Relaxed structures from a DFT study of the reaction GeH4(g) → GeH3* + H* (dissociative adsorption) at the two atoms of one dimer (bare Si and bare Si) on clean Si(001)-2×1, strained by +3.0% in its plane

They can include metastable forms and reference structures, such as a clean host or a free molecule. Learned potentials proposed many of the starting structures, and made any amorphous part.

A slab (GeH36Si112), relaxed in r2SCAN+rVV10 with the first 64 atoms held:
149
Lattice="15.836 0 0 0 15.836 0 0 0 25" pbc="T T F"
H 1.98 0.826 6
H 5.939 0.826 6
H 9.898 0.826 6
H 13.857 0.826 6
H 1.98 3.134 6
H 5.939 3.134 6
H 9.898 3.134 6
H 13.857 3.134 6
H 1.98 4.785 6
H 5.939 4.785 6
H 9.898 4.785 6
H 13.857 4.785 6
H 1.98 7.093 6
H 5.939 7.093 6
H 9.898 7.093 6
H 13.857 7.093 6
H 1.98 8.743 6
H 5.939 8.743 6
H 9.898 8.743 6
H 13.857 8.743 6
H 1.98 11.052 6
H 5.939 11.052 6
H 9.898 11.052 6
H 13.857 11.052 6
H 1.98 12.703 6
H 5.939 12.703 6
H 9.898 12.703 6
H 13.857 12.703 6
H 1.98 15.011 6
H 5.939 15.011 6
H 9.898 15.011 6
H 13.857 15.011 6
Si 1.98 1.98 6.942
Si 5.939 1.98 6.942
Si 9.898 1.98 6.942
Si 13.857 1.98 6.942
Si 1.98 5.939 6.942
Si 5.939 5.939 6.942
Si 9.898 5.939 6.942
Si 13.857 5.939 6.942
Si 1.98 9.898 6.942
Si 5.939 9.898 6.942
Si 9.898 9.898 6.942
Si 13.857 9.898 6.942
Si 1.98 13.857 6.942
Si 5.939 13.857 6.942
Si 9.898 13.857 6.942
Si 13.857 13.857 6.942
Si 0 1.98 8.273
Si 3.959 1.98 8.273
Si 7.918 1.98 8.273
Si 11.877 1.98 8.273
Si 0 5.939 8.273
Si 3.959 5.939 8.273
Si 7.918 5.939 8.273
Si 11.877 5.939 8.273
Si 0 9.898 8.273
Si 3.959 9.898 8.273
Si 7.918 9.898 8.273
Si 11.877 9.898 8.273
Si 0 13.857 8.273
Si 3.959 13.857 8.273
Si 7.918 13.857 8.273
Si 11.877 13.857 8.273
Si 4.019 0 9.598
Si 7.904 0 9.601
Si 11.932 0 9.6
Si 15.82 0 9.603
Si 3.973 3.961 9.604
Si 7.861 3.961 9.599
Si 11.891 3.959 9.601
Si 15.775 3.96 9.598
Si 4.021 7.918 9.593
Si 7.907 7.918 9.602
Si 11.942 7.918 9.594
Si 15.821 7.918 9.603
Si 3.973 11.875 9.603
Si 7.861 11.875 9.599
Si 11.891 11.877 9.602
Si 15.774 11.875 9.598
Si 2.011 0 10.822
Si 9.925 0 10.828
Si 1.945 3.963 10.824
Si 9.869 3.965 10.824
Si 2.015 7.918 10.816
Si 9.937 7.918 10.816
Si 1.945 11.872 10.823
Si 9.868 11.87 10.825
Si 5.965 0 11.035
Si 13.88 0 11.036
Si 5.913 3.961 11.036
Si 13.828 3.963 11.036
Si 5.963 7.918 11.028
Si 13.883 7.918 11.036
Si 5.912 11.874 11.036
Si 13.828 11.873 11.035
Si 1.977 1.981 12.107
Si 9.892 1.982 12.109
Si 1.979 5.945 12.108
Si 9.907 5.941 12.101
Si 1.981 9.891 12.109
Si 9.907 9.894 12.103
Si 1.978 13.855 12.106
Si 9.892 13.853 12.108
Si 5.939 1.981 12.42
Si 13.853 1.983 12.42
Si 5.941 5.945 12.418
Si 13.842 5.941 12.425
Si 5.941 9.89 12.419
Si 13.843 9.895 12.424
Si 5.939 13.855 12.42
Si 13.853 13.853 12.42
Si 3.831 1.884 13.619
Si 11.744 1.899 13.619
Si 0.124 2.081 13.623
Si 8.042 2.087 13.626
Si 0.119 5.845 13.621
Si 8.065 5.868 13.589
Si 3.832 6.043 13.626
Si 11.742 6.066 13.644
Si 3.834 9.791 13.628
Si 11.743 9.77 13.645
Si 0.119 9.989 13.62
Si 8.064 9.967 13.592
Si 8.042 13.749 13.626
Si 0.126 13.756 13.621
Si 11.744 13.936 13.618
Si 3.83 13.952 13.618
Si 1.003 0.001 14.329
Si 8.91 0 14.331
Si 2.951 3.964 14.329
Si 10.87 3.989 14.324
Si 0.997 7.917 14.34
Si 10.872 11.846 14.327
Si 2.955 11.869 14.331
Si 8.88 7.918 14.497
Si 11.132 0 14.936
Si 3.227 0 14.966
Si 0.726 3.964 14.975
Si 8.64 3.988 14.955
Si 3.229 7.916 15.003
Si 8.641 11.849 14.953
Si 0.73 11.871 14.968
Si 11.215 7.918 15.111
H 6.107 6.672 16.097
H 8.257 7.914 16.17
H 6.146 9.22 16.2
Ge 6.725 7.914 16.701
H 6.893 7.849 18.209

A slab (GeH36Si112), relaxed in r2SCAN+rVV10 with the first 64 atoms held:
149
Lattice="15.836 0 0 0 15.836 0 0 0 25" pbc="T T F"
H 1.98 0.826 6
H 5.939 0.826 6
H 9.898 0.826 6
H 13.857 0.826 6
H 1.98 3.134 6
H 5.939 3.134 6
H 9.898 3.134 6
H 13.857 3.134 6
H 1.98 4.785 6
H 5.939 4.785 6
H 9.898 4.785 6
H 13.857 4.785 6
H 1.98 7.093 6
H 5.939 7.093 6
H 9.898 7.093 6
H 13.857 7.093 6
H 1.98 8.743 6
H 5.939 8.743 6
H 9.898 8.743 6
H 13.857 8.743 6
H 1.98 11.052 6
H 5.939 11.052 6
H 9.898 11.052 6
H 13.857 11.052 6
H 1.98 12.703 6
H 5.939 12.703 6
H 9.898 12.703 6
H 13.857 12.703 6
H 1.98 15.011 6
H 5.939 15.011 6
H 9.898 15.011 6
H 13.857 15.011 6
Si 1.98 1.98 6.942
Si 5.939 1.98 6.942
Si 9.898 1.98 6.942
Si 13.857 1.98 6.942
Si 1.98 5.939 6.942
Si 5.939 5.939 6.942
Si 9.898 5.939 6.942
Si 13.857 5.939 6.942
Si 1.98 9.898 6.942
Si 5.939 9.898 6.942
Si 9.898 9.898 6.942
Si 13.857 9.898 6.942
Si 1.98 13.857 6.942
Si 5.939 13.857 6.942
Si 9.898 13.857 6.942
Si 13.857 13.857 6.942
Si 0 1.98 8.273
Si 3.959 1.98 8.273
Si 7.918 1.98 8.273
Si 11.877 1.98 8.273
Si 0 5.939 8.273
Si 3.959 5.939 8.273
Si 7.918 5.939 8.273
Si 11.877 5.939 8.273
Si 0 9.898 8.273
Si 3.959 9.898 8.273
Si 7.918 9.898 8.273
Si 11.877 9.898 8.273
Si 0 13.857 8.273
Si 3.959 13.857 8.273
Si 7.918 13.857 8.273
Si 11.877 13.857 8.273
Si 4.016 0 9.593
Si 7.905 0 9.602
Si 11.935 0 9.598
Si 15.822 0 9.604
Si 3.979 3.959 9.604
Si 7.871 3.959 9.608
Si 11.89 3.956 9.601
Si 15.782 3.956 9.591
Si 4.015 7.918 9.594
Si 7.89 7.918 9.596
Si 11.915 7.918 9.602
Si 15.821 7.918 9.6
Si 3.981 11.877 9.603
Si 7.872 11.877 9.608
Si 11.891 11.88 9.601
Si 15.782 11.88 9.592
Si 2.014 0.001 10.822
Si 9.931 -0.001 10.824
Si 9.879 3.944 10.848
Si 1.949 3.957 10.818
Si 2.01 7.917 10.822
Si 9.9 7.919 10.833
Si 1.951 11.881 10.818
Si 9.879 11.891 10.848
Si 5.959 0.001 11.025
Si 13.883 0.001 11.035
Si 13.836 3.945 11.019
Si 5.918 3.963 11.042
Si 5.952 7.918 11.031
Si 13.874 7.919 11.02
Si 5.918 11.874 11.041
Si 13.836 11.891 11.019
Si 1.976 1.981 12.108
Si 9.903 1.964 12.12
Si 1.977 5.936 12.104
Si 9.854 5.94 12.109
Si 1.979 9.901 12.101
Si 9.855 9.897 12.111
Si 1.978 13.857 12.106
Si 9.904 13.871 12.118
Si 5.929 1.973 12.413
Si 13.855 1.978 12.423
Si 5.941 5.947 12.425
Si 13.878 5.928 12.385
Si 5.943 9.889 12.424
Si 13.877 9.909 12.386
Si 5.931 13.864 12.412
Si 13.854 13.859 12.424
Si 3.827 1.882 13.626
Si 11.757 1.853 13.641
Si 8.03 2.046 13.613
Si 0.125 2.08 13.626
Si 0.127 5.829 13.62
Si 8.044 5.947 13.633
Si 11.767 5.917 13.552
Si 3.829 6.034 13.619
Si 3.83 9.802 13.616
Si 8.045 9.892 13.635
Si 11.767 9.921 13.557
Si 0.13 10.006 13.616
Si 0.126 13.759 13.622
Si 8.032 13.787 13.613
Si 3.829 13.958 13.625
Si 11.756 13.983 13.641
Si 1.006 0.002 14.332
Si 8.939 -0.001 14.325
Si 10.824 3.898 14.279
Si 2.944 3.958 14.335
Si 0.991 7.917 14.319
Si 2.947 11.879 14.33
Si 10.819 11.94 14.28
Si 10.824 7.918 14.385
Si 8.615 3.976 14.874
Si 8.553 7.918 14.863
Si 8.611 11.861 14.885
Si 3.231 0.002 14.987
Si 11.166 0 15.031
Si 0.713 3.957 15.001
Si 3.212 7.919 14.96
Si 0.718 11.88 14.99
H 11.597 7.909 16.172
H 13.856 8.927 16.169
H 13.568 6.445 16.506
Ge 13.036 7.831 16.828
H 12.829 8.061 18.314

A slab (GeH36Si112), relaxed in r2SCAN+rVV10 with the first 64 atoms held:
149
Lattice="15.836 0 0 0 15.836 0 0 0 25" pbc="T T F"
H 1.98 0.826 6
H 5.939 0.826 6
H 9.898 0.826 6
H 13.857 0.826 6
H 1.98 3.134 6
H 5.939 3.134 6
H 9.898 3.134 6
H 13.857 3.134 6
H 1.98 4.785 6
H 5.939 4.785 6
H 9.898 4.785 6
H 13.857 4.785 6
H 1.98 7.093 6
H 5.939 7.093 6
H 9.898 7.093 6
H 13.857 7.093 6
H 1.98 8.743 6
H 5.939 8.743 6
H 9.898 8.743 6
H 13.857 8.743 6
H 1.98 11.052 6
H 5.939 11.052 6
H 9.898 11.052 6
H 13.857 11.052 6
H 1.98 12.703 6
H 5.939 12.703 6
H 9.898 12.703 6
H 13.857 12.703 6
H 1.98 15.011 6
H 5.939 15.011 6
H 9.898 15.011 6
H 13.857 15.011 6
Si 1.98 1.98 6.942
Si 5.939 1.98 6.942
Si 9.898 1.98 6.942
Si 13.857 1.98 6.942
Si 1.98 5.939 6.942
Si 5.939 5.939 6.942
Si 9.898 5.939 6.942
Si 13.857 5.939 6.942
Si 1.98 9.898 6.942
Si 5.939 9.898 6.942
Si 9.898 9.898 6.942
Si 13.857 9.898 6.942
Si 1.98 13.857 6.942
Si 5.939 13.857 6.942
Si 9.898 13.857 6.942
Si 13.857 13.857 6.942
Si 0 1.98 8.273
Si 3.959 1.98 8.273
Si 7.918 1.98 8.273
Si 11.877 1.98 8.273
Si 0 5.939 8.273
Si 3.959 5.939 8.273
Si 7.918 5.939 8.273
Si 11.877 5.939 8.273
Si 0 9.898 8.273
Si 3.959 9.898 8.273
Si 7.918 9.898 8.273
Si 11.877 9.898 8.273
Si 0 13.857 8.273
Si 3.959 13.857 8.273
Si 7.918 13.857 8.273
Si 11.877 13.857 8.273
Si 4.021 0.001 9.597
Si 7.904 0.001 9.603
Si 11.935 0.002 9.599
Si 15.822 0.001 9.602
Si 3.973 3.959 9.602
Si 7.854 3.959 9.595
Si 11.888 3.959 9.602
Si 15.775 3.959 9.595
Si 4.021 7.917 9.597
Si 7.904 7.917 9.603
Si 11.934 7.916 9.599
Si 15.822 7.917 9.603
Si 3.974 11.877 9.602
Si 7.861 11.877 9.599
Si 11.891 11.877 9.601
Si 15.776 11.877 9.597
Si 2.014 0.002 10.821
Si 9.928 0.006 10.826
Si 1.944 3.959 10.818
Si 9.859 3.959 10.818
Si 2.015 7.917 10.821
Si 9.928 7.911 10.827
Si 1.946 11.877 10.821
Si 9.868 11.877 10.825
Si 5.965 0.004 11.036
Si 13.883 0.001 11.034
Si 5.91 3.959 11.036
Si 13.83 3.959 11.03
Si 5.966 7.914 11.037
Si 13.883 7.917 11.034
Si 5.913 11.876 11.035
Si 13.829 11.877 11.034
Si 1.978 1.982 12.107
Si 9.888 1.983 12.106
Si 1.98 5.936 12.105
Si 9.891 5.935 12.108
Si 1.981 9.897 12.106
Si 9.901 9.895 12.108
Si 1.981 13.857 12.105
Si 9.901 13.858 12.108
Si 5.946 1.982 12.424
Si 13.856 1.984 12.417
Si 5.948 5.935 12.426
Si 13.855 5.934 12.418
Si 5.941 9.895 12.42
Si 13.857 9.897 12.419
Si 5.94 13.858 12.42
Si 13.856 13.858 12.421
Si 3.833 1.886 13.623
Si 11.737 1.896 13.595
Si 0.125 2.082 13.624
Si 8.046 2.102 13.641
Si 0.127 5.837 13.62
Si 8.05 5.811 13.643
Si 3.834 6.032 13.622
Si 11.738 6.017 13.601
Si 3.833 9.798 13.623
Si 11.752 9.794 13.624
Si 0.128 9.995 13.621
Si 8.049 9.98 13.619
Si 0.128 13.76 13.62
Si 8.048 13.772 13.618
Si 3.832 13.956 13.622
Si 11.752 13.963 13.626
Si 1.007 0.004 14.33
Si 8.922 0.026 14.321
Si 2.945 3.959 14.34
Si 1.008 7.915 14.329
Si 8.921 7.89 14.323
Si 2.953 11.877 14.331
Si 10.881 11.878 14.331
Si 10.923 3.956 14.484
Si 8.658 11.877 14.945
Si 3.232 0.003 14.976
Si 11.15 0.022 14.964
Si 0.714 3.96 14.992
Si 3.232 7.915 14.975
Si 11.15 7.9 14.959
Si 0.728 11.877 14.974
Si 8.595 3.954 15.09
H 11.816 3.836 16.012
Ge 11.495 4.204 17.542
H 10.74 5.513 17.528
H 10.704 3.024 18.058
H 12.897 4.312 18.118
